Relaxed point defects in GaTeCH3 (C2)

Each is one defect in a periodic cell, named by the atoms that it adds and removes. Nearby atoms may have rearranged, and its site needn't be the most stable one. Unless it was free, the lattice is the bulk crystal's, which may come from another functional.

Zn in place of one Ga atom (C16Ga15H48Te16Zn, charge -1), loosely relaxed in r2SCAN+rVV10:
96
Lattice="8.1045 -7.0303 0.0214 8.1045 7.0303 0.0214 -0.1967 0 13.2351" pbc="T T T"
Ga 6.077 -3.53 1.235
Ga 10.148 -3.535 1.246
Ga 4.009 0.043 1.227
Ga 8.11 0.02 1.237
Ga 12.211 0.046 1.242
Ga 6.127 3.549 1.23
Ga 10.092 3.546 1.248
Zn 0.014 0.014 1.301
Te 4.042 -2.311 2.454
Te 8.108 -2.327 2.478
Te 12.169 -2.311 2.482
Te 2.046 1.213 2.537
Te 6.073 1.173 2.469
Te 10.137 1.179 2.484
Te 14.176 1.216 2.564
Te 8.108 4.687 2.553
H 8.489 -4.673 5.174
H 2.414 -1.193 5.159
H 6.431 -1.178 5.177
H 10.522 -1.178 5.188
H 14.556 -1.193 5.177
H 4.451 2.343 5.19
H 8.466 2.289 5.181
H 12.519 2.321 5.178
H 7.083 -5.556 5.77
H 7.08 -3.793 5.77
H 11.147 -3.8 5.798
H 5.022 -2.06 5.769
H 9.12 -2.068 5.784
H 13.151 -2.06 5.797
H 1.004 -0.316 5.755
H 5.02 -0.297 5.767
H 9.106 -0.305 5.779
H 13.16 -0.296 5.779
H 7.06 1.416 5.793
H 3.042 1.469 5.791
H 11.111 1.453 5.787
H 7.064 3.179 5.776
H 11.117 3.216 5.772
H 9.117 4.951 5.781
C 7.709 -4.674 5.943
C 1.635 -1.194 5.929
C 5.647 -1.178 5.943
C 11.741 2.333 5.95
C 9.739 -1.181 5.955
C 13.784 -1.18 5.954
C 7.689 2.297 5.955
C 3.669 2.351 5.958
C 8.307 -4.68 7.342
C 2.235 -1.193 7.329
C 6.24 -1.182 7.346
C 14.397 -1.176 7.347
C 12.344 2.336 7.348
C 10.333 -1.178 7.357
C 8.294 2.303 7.352
C 4.263 2.355 7.36
H 8.936 -5.562 7.506
H 4.871 -3.816 7.498
H 8.933 -3.799 7.525
H 2.867 -2.072 7.494
H 6.868 -2.063 7.514
H 10.967 -2.055 7.527
H 2.857 -0.309 7.507
H 6.864 -0.3 7.528
H 10.953 -0.292 7.536
H 15.029 -0.296 7.513
H 8.918 1.42 7.524
H 4.89 1.473 7.532
H 12.968 1.452 7.518
H 4.889 3.236 7.537
H 8.925 3.183 7.52
H 6.92 4.972 7.491
H 7.527 -4.692 8.111
H 1.454 -1.204 8.098
H 5.456 -1.19 8.111
H 9.55 -1.189 8.124
H 13.626 -1.175 8.125
H 7.517 2.309 8.125
H 11.567 2.338 8.121
H 3.48 2.351 8.127
Te 1.829 1.188 10.727
Te 7.925 4.726 10.747
Te 3.867 -2.318 10.789
Te 7.926 -2.327 10.788
Te 11.983 -2.317 10.808
Te 5.896 1.19 10.786
Te 9.962 1.191 10.794
Te 14.029 1.189 10.765
Ga 5.892 -3.525 12.039
Ga 9.952 -3.526 12.046
Ga 3.828 0.042 12.028
Ga 7.923 0.016 12.031
Ga 5.929 3.548 12.045
Ga 9.91 3.546 12.048
Ga 12.011 0.043 12.059
Ga 7.925 -7.015 12.173

Zn in place of one Ga atom (C16Ga15H48Te16Zn, charge +1), loosely relaxed in r2SCAN+rVV10:
96
Lattice="8.1045 -7.0303 0.0214 8.1045 7.0303 0.0214 -0.1967 0 13.2351" pbc="T T T"
Ga 6.079 -3.47 1.239
Ga 4.104 -0.017 1.228
Ga 8.111 0.001 1.229
Ga 6.051 3.458 1.233
Ga 10.169 3.463 1.243
Ga 10.157 -3.469 1.253
Ga 12.125 -0.021 1.255
Zn 0.018 -0.01 1.378
Te 2.073 1.205 2.368
Te 14.154 1.193 2.393
Te 8.102 4.631 2.372
Te 4.045 -2.338 2.493
Te 8.116 -2.339 2.496
Te 12.184 -2.344 2.527
Te 10.124 1.143 2.528
Te 6.096 1.158 2.523
H 8.507 -4.705 5.17
H 2.43 -1.168 5.153
H 6.476 -1.181 5.164
H 10.539 -1.176 5.181
H 14.593 -1.173 5.198
H 4.453 2.347 5.16
H 12.574 2.32 5.199
H 8.51 2.36 5.182
H 1.01 -0.287 5.733
H 5.058 -0.297 5.744
H 3.032 1.46 5.728
H 7.092 -5.587 5.76
H 7.091 -3.821 5.757
H 11.136 -3.804 5.761
H 5.061 -2.063 5.752
H 9.123 -2.058 5.767
H 13.179 -2.056 5.789
H 9.122 -0.292 5.763
H 13.173 -0.291 5.779
H 11.157 1.445 5.795
H 7.096 1.477 5.771
H 7.09 3.243 5.76
H 11.156 3.21 5.774
H 9.118 4.977 5.758
C 7.717 -4.703 5.931
C 1.637 -1.169 5.911
C 5.684 -1.179 5.923
C 9.748 -1.174 5.94
C 3.655 2.342 5.913
C 7.718 2.363 5.94
C 13.801 -1.171 5.958
C 11.783 2.329 5.959
C 8.309 -4.705 7.336
C 2.224 -1.171 7.317
C 6.273 -1.178 7.327
C 10.335 -1.177 7.344
C 4.235 2.327 7.322
C 8.304 2.365 7.346
C 14.388 -1.167 7.364
C 12.369 2.341 7.365
H 8.932 -5.59 7.506
H 4.892 -3.806 7.514
H 8.937 -3.823 7.511
H 2.845 -2.058 7.487
H 6.897 -2.062 7.499
H 10.958 -2.063 7.514
H 2.854 -0.292 7.495
H 6.899 -0.296 7.505
H 10.963 -0.297 7.525
H 15.016 -0.286 7.541
H 4.857 1.441 7.488
H 8.925 1.479 7.518
H 12.992 1.457 7.544
H 4.862 3.206 7.512
H 8.933 3.245 7.524
H 6.906 4.978 7.517
H 7.519 -4.704 8.097
H 1.432 -1.171 8.077
H 5.482 -1.18 8.087
H 9.544 -1.18 8.103
H 13.595 -1.165 8.122
H 3.439 2.319 8.077
H 11.576 2.346 8.122
H 7.512 2.364 8.104
Te 11.986 -2.353 10.742
Te 3.869 -2.345 10.737
Te 7.926 -2.336 10.746
Te 5.913 1.175 10.713
Te 9.944 1.163 10.731
Te 1.858 1.184 10.868
Te 13.99 1.177 10.903
Te 7.92 4.664 10.897
Ga 5.891 -3.454 12.03
Ga 9.951 -3.455 12.041
Ga 3.927 -0.03 12.031
Ga 7.917 0.003 12.036
Ga 11.916 -0.037 12.046
Ga 5.834 3.464 12.041
Ga 7.924 7.028 12.044
Ga 10.001 3.464 12.053

Zn in place of one Ga atom (C16Ga15H48Te16Zn, charge -3), relaxed in r2SCAN+rVV10:
96
Lattice="8.1045 -7.0303 0.0214 8.1045 7.0303 0.0214 -0.1967 0 13.2351" pbc="T T T"
Ga 3.913 0.196 1.138
Ga 6.041 -3.454 1.233
Ga 9.931 -3.434 1.166
Ga 8.053 0.022 1.208
Ga 5.986 3.592 1.183
Ga 10.032 3.593 1.233
Zn 8.108 -6.988 1.329
Ga 12.178 0.045 1.258
Te 3.975 -2.256 2.412
Te 6.021 1.231 2.412
Te 10.09 1.215 2.448
Te 12.102 -2.266 2.535
Te 14.149 1.259 2.528
Te 8.028 4.699 2.53
Te 7.977 -2.23 2.611
Te 1.991 1.253 2.588
H 2.384 -1.216 5.125
H 8.46 -4.658 5.162
H 10.497 -1.165 5.191
H 14.544 -1.179 5.171
H 6.371 -1.145 5.168
H 8.444 2.279 5.167
H 12.513 2.306 5.155
H 4.445 2.355 5.197
H 0.989 -0.344 5.748
H 7.063 -5.544 5.763
H 7.058 -3.784 5.779
H 11.149 -3.786 5.808
H 9.104 -2.052 5.802
H 4.974 -2.03 5.767
H 13.155 -2.044 5.817
H 4.969 -0.269 5.777
H 9.09 -0.292 5.797
H 13.163 -0.285 5.798
H 7.042 1.411 5.787
H 11.111 1.436 5.767
H 3.04 1.485 5.801
H 7.052 3.172 5.769
H 11.115 3.197 5.752
H 9.102 4.926 5.769
C 7.689 -4.664 5.941
C 1.623 -1.221 5.913
C 5.599 -1.149 5.945
C 7.676 2.289 5.947
C 11.741 2.316 5.932
C 9.726 -1.167 5.969
C 13.791 -1.166 5.966
C 3.67 2.364 5.97
C 8.303 -4.681 7.334
C 2.246 -1.224 7.301
C 6.209 -1.161 7.34
C 14.428 -1.161 7.348
C 8.29 2.296 7.34
C 12.347 2.322 7.329
C 10.335 -1.166 7.364
C 4.268 2.368 7.37
H 8.936 -5.561 7.486
H 4.87 -3.828 7.48
H 8.927 -3.801 7.521
H 2.882 -2.101 7.458
H 6.838 -2.041 7.505
H 10.974 -2.04 7.526
H 2.87 -0.341 7.474
H 6.837 -0.283 7.524
H 10.954 -0.28 7.543
H 15.061 -0.281 7.507
H 8.915 1.414 7.513
H 12.976 1.442 7.501
H 4.896 1.487 7.544
H 4.894 3.249 7.549
H 8.922 3.175 7.506
H 6.957 4.989 7.48
H 7.535 -4.698 8.114
H 1.485 -1.234 8.088
H 5.44 -1.172 8.119
H 9.564 -1.184 8.141
H 13.676 -1.166 8.144
H 7.521 2.301 8.12
H 11.575 2.321 8.105
H 3.49 2.363 8.141
Te 1.834 1.171 10.693
Te 7.961 4.758 10.722
Te 3.906 -2.463 10.763
Te 7.998 -2.364 10.779
Te 11.952 -2.279 10.771
Te 5.9 1.191 10.817
Te 9.94 1.194 10.846
Te 14.052 1.193 10.834
Ga 3.806 -0.058 11.949
Ga 6.025 -3.477 12.034
Ga 7.909 -0.105 12.016
Ga 5.902 3.595 11.989
Ga 9.901 3.566 12.044
Ga 12.008 0.01 12.059
Ga -0.112 0.035 12.151
Ga 3.109 2.765 12.599

Zn in place of one Ga atom (C16Ga15H48Te16Zn, charge -2, atomic moments summing to 0.6 μB), relaxed in r2SCAN+rVV10:
96
Lattice="8.1045 -7.0303 0.0214 8.1045 7.0303 0.0214 -0.1967 0 13.2351" pbc="T T T"
Ga 6.075 -3.51 1.247
Ga 3.992 0.038 1.229
Ga 8.093 -0.008 1.236
Ga 10.137 -3.509 1.263
Zn 0.01 0.004 1.301
Ga 12.201 0.027 1.255
Ga 6.118 3.568 1.252
Ga 10.082 3.563 1.255
Te 4.03 -2.295 2.492
Te 8.093 -2.308 2.547
Te 12.168 -2.287 2.543
Te 2.028 1.196 2.537
Te 6.062 1.163 2.467
Te 10.124 1.169 2.466
Te 14.167 1.198 2.549
Te 8.106 4.703 2.591
H 2.407 -1.194 5.145
H 8.489 -4.678 5.17
H 6.419 -1.174 5.166
H 10.509 -1.17 5.182
H 14.544 -1.188 5.167
H 4.452 2.341 5.189
H 8.467 2.283 5.182
H 12.518 2.317 5.175
H 7.083 -5.559 5.766
H 7.081 -3.797 5.766
H 11.152 -3.802 5.799
H 5.018 -2.056 5.769
H 9.117 -2.061 5.792
H 13.15 -2.054 5.805
H 1.006 -0.317 5.758
H 5.015 -0.294 5.769
H 9.1 -0.3 5.787
H 13.158 -0.293 5.786
H 7.062 1.412 5.795
H 3.046 1.468 5.79
H 11.11 1.452 5.785
H 7.068 3.174 5.777
H 11.119 3.214 5.768
H 9.12 4.952 5.787
C 7.71 -4.678 5.94
C 1.641 -1.194 5.928
C 5.645 -1.174 5.94
C 11.742 2.331 5.948
C 9.737 -1.174 5.959
C 13.785 -1.175 5.955
C 3.674 2.349 5.959
C 7.693 2.292 5.957
C 8.307 -4.685 7.34
C 2.252 -1.191 7.321
C 6.245 -1.18 7.339
C 14.413 -1.17 7.342
C 12.344 2.336 7.347
C 10.344 -1.173 7.355
C 8.295 2.299 7.355
C 4.265 2.352 7.362
H 8.938 -5.565 7.505
H 4.871 -3.816 7.498
H 8.931 -3.803 7.524
H 2.887 -2.069 7.482
H 6.875 -2.061 7.502
H 10.98 -2.049 7.518
H 2.876 -0.308 7.493
H 6.872 -0.3 7.519
H 10.964 -0.288 7.531
H 15.046 -0.29 7.503
H 8.921 1.418 7.529
H 4.892 1.471 7.535
H 12.969 1.453 7.519
H 4.891 3.233 7.54
H 8.925 3.18 7.524
H 6.938 4.979 7.479
H 7.529 -4.697 8.111
H 1.485 -1.201 8.102
H 5.472 -1.19 8.114
H 9.572 -1.187 8.131
H 13.654 -1.17 8.132
H 3.485 2.348 8.131
H 7.521 2.303 8.13
H 11.569 2.337 8.121
Te 7.917 -2.314 10.744
Te 1.82 1.155 10.721
Te 7.932 4.754 10.698
Te 3.861 -2.304 10.758
Te 11.986 -2.302 10.76
Te 5.886 1.17 10.798
Te 9.948 1.175 10.816
Te 14.011 1.164 10.784
Ga 5.889 -3.512 12.032
Ga 9.953 -3.521 12.036
Ga 3.823 0.025 12.032
Ga 7.91 -0.012 12.044
Ga 5.936 3.566 12.024
Ga 9.904 3.567 12.037
Ga 11.995 0.007 12.056
Ga 7.921 -7.029 12.168

Zn in place of one Ga atom (C32Ga31H96Te32Zn, atomic moments summing to 0.6 μB), relaxed in r2SCAN+rVV10:
192
Lattice="-7.9078 0 -13.2566 8.3012 0 -13.2137 8.1045 -14.0607 0.0214" pbc="T T T"
Ga 4.43 -7.032 -25.252
Ga 6.45 -10.54 -25.232
Ga 2.41 -3.534 -25.244
Zn 0.383 -0.005 -25.127
Te 6.428 -12.875 -24.02
Te 4.42 -9.367 -23.982
Te 2.411 -5.872 -23.982
Te 0.377 -2.383 -24.034
H 4.83 -11.716 -21.31
H 8.888 -11.715 -21.32
H 2.808 -8.199 -21.315
H 6.862 -8.198 -21.309
H 0.782 -4.683 -21.326
H 4.836 -4.682 -21.312
H -1.242 -1.165 -21.344
H 2.81 -1.163 -21.332
H 7.479 -12.595 -20.72
H 3.421 -10.832 -20.713
H 7.478 -10.83 -20.725
H 5.454 -9.08 -20.707
H 1.397 -7.316 -20.72
H 5.452 -7.316 -20.714
H 3.429 -5.563 -20.712
H -0.628 -3.801 -20.731
H 3.425 -3.799 -20.719
H 1.402 -2.047 -20.735
H -2.653 -0.283 -20.748
H 1.398 -0.282 -20.738
C 8.105 -11.712 -20.553
C 0.001 -4.682 -20.557
C -2.024 -1.164 -20.575
C 2.026 -1.163 -20.566
C 4.049 -11.714 -20.541
C 2.026 -8.197 -20.547
C 6.08 -8.197 -20.541
C 4.054 -4.68 -20.545
C 8.704 -11.713 -19.152
C 0.602 -4.681 -19.158
C -1.423 -1.164 -19.175
C 2.624 -1.166 -19.164
C 4.65 -11.716 -19.142
C 2.627 -8.198 -19.148
C 6.681 -8.198 -19.141
C 4.653 -4.68 -19.145
H 5.276 -12.6 -18.978
H 9.329 -12.597 -18.984
H 5.278 -10.835 -18.967
H 9.333 -10.833 -18.977
H 3.253 -9.081 -18.981
H 7.306 -9.082 -18.975
H 3.256 -7.317 -18.974
H 7.31 -7.317 -18.967
H 1.228 -5.564 -18.99
H 5.279 -5.563 -18.978
H 1.231 -3.8 -18.985
H 5.282 -3.799 -18.97
H -0.797 -2.047 -19.009
H 3.25 -2.049 -18.997
H -0.795 -0.283 -19.002
H 3.253 -0.285 -18.988
H 3.869 -11.72 -18.373
H 7.922 -11.715 -18.385
H 1.846 -8.2 -18.379
H 5.899 -8.199 -18.373
H -0.179 -4.683 -18.389
H 3.871 -4.682 -18.377
H -2.205 -1.167 -18.407
H 1.841 -1.168 -18.398
H 5.897 -1.165 -18.356
H 11.978 -11.715 -18.348
Te 2.218 -12.89 -15.656
Te 6.283 -12.886 -15.713
Te 10.319 -12.88 -15.703
Te 0.196 -9.368 -15.719
Te 4.258 -9.372 -15.719
Te 8.3 -9.369 -15.693
Te -1.831 -5.857 -15.732
Te 2.227 -5.856 -15.722
Te 6.277 -5.866 -15.714
Te -3.852 -2.344 -15.723
Te 0.198 -2.339 -15.729
Te 4.244 -2.347 -15.707
Ga 0.196 -7.022 -14.453
Ga -1.824 -3.518 -14.456
Ga 2.211 -3.518 -14.451
Ga -3.838 0 -14.456
Ga 0.195 0 -14.455
Ga 2.227 -10.523 -14.441
Ga 6.273 -10.549 -14.436
Ga 10.322 -10.544 -14.426
Ga 4.247 -7.031 -14.444
Ga 8.297 -7.025 -14.43
Ga 6.254 -3.539 -14.431
Ga 4.215 -0.006 -14.436
Ga 4.252 -14.053 -12.007
Ga 8.293 -14.055 -12.009
Ga 12.326 -14.052 -11.988
Ga 2.222 -10.541 -12.012
Ga 6.265 -10.549 -12.008
Ga 10.316 -10.549 -11.998
Ga 0.183 -7.023 -12.029
Ga 4.246 -7.03 -12.021
Ga 8.295 -7.027 -12.001
Ga -1.837 -3.519 -12.032
Ga 2.21 -3.518 -12.022
Ga 6.261 -3.534 -12.002
Te 2.238 -12.874 -10.792
Te 0.182 -9.369 -10.764
Te -1.849 -5.86 -10.762
Te 2.212 -5.858 -10.757
Te -3.867 -2.344 -10.777
Te 0.185 -2.338 -10.765
Te 4.229 -2.344 -10.759
Te 6.279 -12.889 -10.74
Te 10.298 -12.887 -10.73
Te 4.243 -9.364 -10.749
Te 8.287 -9.373 -10.746
Te 6.26 -5.872 -10.741
H 4.649 -11.716 -8.067
H 2.613 -8.196 -8.085
H 6.667 -8.2 -8.068
H 0.586 -4.677 -8.081
H 4.638 -4.679 -8.077
H -1.432 -1.167 -8.075
H 2.612 -1.164 -8.068
H 8.696 -11.714 -8.045
H 3.24 -12.597 -7.471
H 11.329 -12.596 -7.452
H 3.237 -10.833 -7.477
H 7.284 -10.832 -7.453
H 1.205 -9.078 -7.485
H 5.259 -9.081 -7.466
H 9.308 -9.081 -7.457
H 1.202 -7.314 -7.49
H 5.256 -7.317 -7.475
H -0.821 -5.558 -7.481
H 3.231 -5.561 -7.476
H 7.283 -5.566 -7.466
H -0.824 -3.794 -7.488
H 3.228 -3.797 -7.482
H -2.842 -2.048 -7.478
H 1.203 -2.046 -7.469
H 5.259 -2.048 -7.485
H -2.844 -0.284 -7.485
H 1.201 -0.281 -7.474
H 7.288 -12.596 -7.447
C 3.865 -11.714 -7.301
C 7.913 -11.713 -7.279
C 1.83 -8.195 -7.317
C 5.885 -8.198 -7.3
C -0.196 -4.675 -7.314
C 3.856 -4.678 -7.309
C -2.216 -1.165 -7.309
C 1.829 -1.162 -7.301
C 4.461 -11.714 -5.899
C 8.51 -11.713 -5.877
C 2.43 -8.196 -5.917
C 6.485 -8.197 -5.9
C 0.404 -4.675 -5.914
C 4.457 -4.678 -5.91
C -1.62 -1.164 -5.908
C 2.429 -1.164 -5.901
H 3.055 -9.08 -5.751
H 5.086 -12.598 -5.73
H 9.137 -12.597 -5.711
H 5.09 -10.833 -5.725
H 9.138 -10.832 -5.703
H 7.11 -9.08 -5.733
H 3.058 -7.316 -5.742
H 7.113 -7.315 -5.727
H 1.029 -5.559 -5.747
H 5.083 -5.562 -5.743
H 1.034 -3.795 -5.74
H 5.086 -3.798 -5.736
H -0.995 -2.048 -5.739
H 3.054 -2.048 -5.735
H -0.991 -0.284 -5.734
H 3.058 -0.284 -5.727
H 7.727 -11.716 -5.11
H 1.647 -8.2 -5.15
H 5.703 -8.198 -5.133
H -0.378 -4.677 -5.146
H 3.676 -4.68 -5.141
H 1.647 -1.166 -5.132
Te 4.044 -9.371 -2.482
Te 2.026 -5.864 -2.485
Te 6.078 -12.891 -2.403
Te 0 -2.344 -2.425
Ga 6.064 -10.522 -1.193
Ga 4.05 -7.03 -1.206
Ga 2.037 -3.536 -1.203
Ga -0.003 -0.002 -1.131
